Relaxed point defects in GeTi2Os3 (P-3m1)

Each is one defect in a periodic cell, named by the atoms that it adds and removes. Nearby atoms may have rearranged, and its site needn't be the most stable one. Unless it was free, the lattice is the bulk crystal's, which may come from another functional.

One interstitial O atom (Ge8OOs24Ti16), relaxed in r2SCAN with the lattice free:
49
Lattice="-4.2871 -7.5637 -0.042 -8.5742 0 0 0 -0.0585 -10.7094" pbc="T T T"
Os -10.715 -6.667 -10.079
Os -6.428 -6.305 -9.839
Os -8.616 -2.604 -9.82
Os -4.241 -2.604 -9.82
Ti -8.663 -5.093 -8.976
Ti -4.194 -5.093 -8.976
Ti -6.428 -1.383 -8.998
Ti -2.141 -1.269 -8.953
O -10.715 -5.28 -8.706
Os -6.428 -3.843 -8.085
Os -8.564 -0.056 -8.076
Os -4.293 -0.056 -8.076
Os -2.141 -3.53 -7.843
Ti -6.428 -6.314 -7.166
Ti -10.715 -6.366 -7.12
Ti -8.545 -2.515 -7.107
Ti -4.312 -2.515 -7.107
Os -8.567 -5.043 -6.29
Os -4.289 -5.043 -6.29
Os -6.428 -1.272 -6.285
Os -2.141 -1.185 -6.232
Ge -8.565 -7.563 -5.415
Ge -4.292 -7.563 -5.415
Ge -6.428 -3.793 -5.389
Ge -2.141 -3.761 -5.337
Os -10.715 -6.321 -4.509
Os -6.428 -6.291 -4.485
Os -8.564 -2.523 -4.461
Os -4.293 -2.523 -4.461
Ti -8.567 -5.05 -3.647
Ti -4.29 -5.05 -3.647
Ti -6.428 -1.27 -3.628
Ti -2.141 -1.247 -3.63
Os -2.141 -3.789 -2.753
Os -8.565 -7.572 -2.748
Os -4.292 -7.572 -2.748
Os -6.428 -3.81 -2.725
Ti -10.715 -6.355 -1.857
Ti -6.428 -6.286 -1.807
Ti -8.555 -2.539 -1.797
Ti -4.301 -2.539 -1.797
Os -8.603 -5.053 -0.955
Os -4.253 -5.053 -0.955
Os -6.428 -1.361 -0.991
Os -2.141 -1.231 -0.951
Ge -2.141 -3.673 -0.236
Ge -4.241 -0.036 -0.057
Ge -0.042 -0.036 -0.057
Ge -6.428 -3.8 -0.035
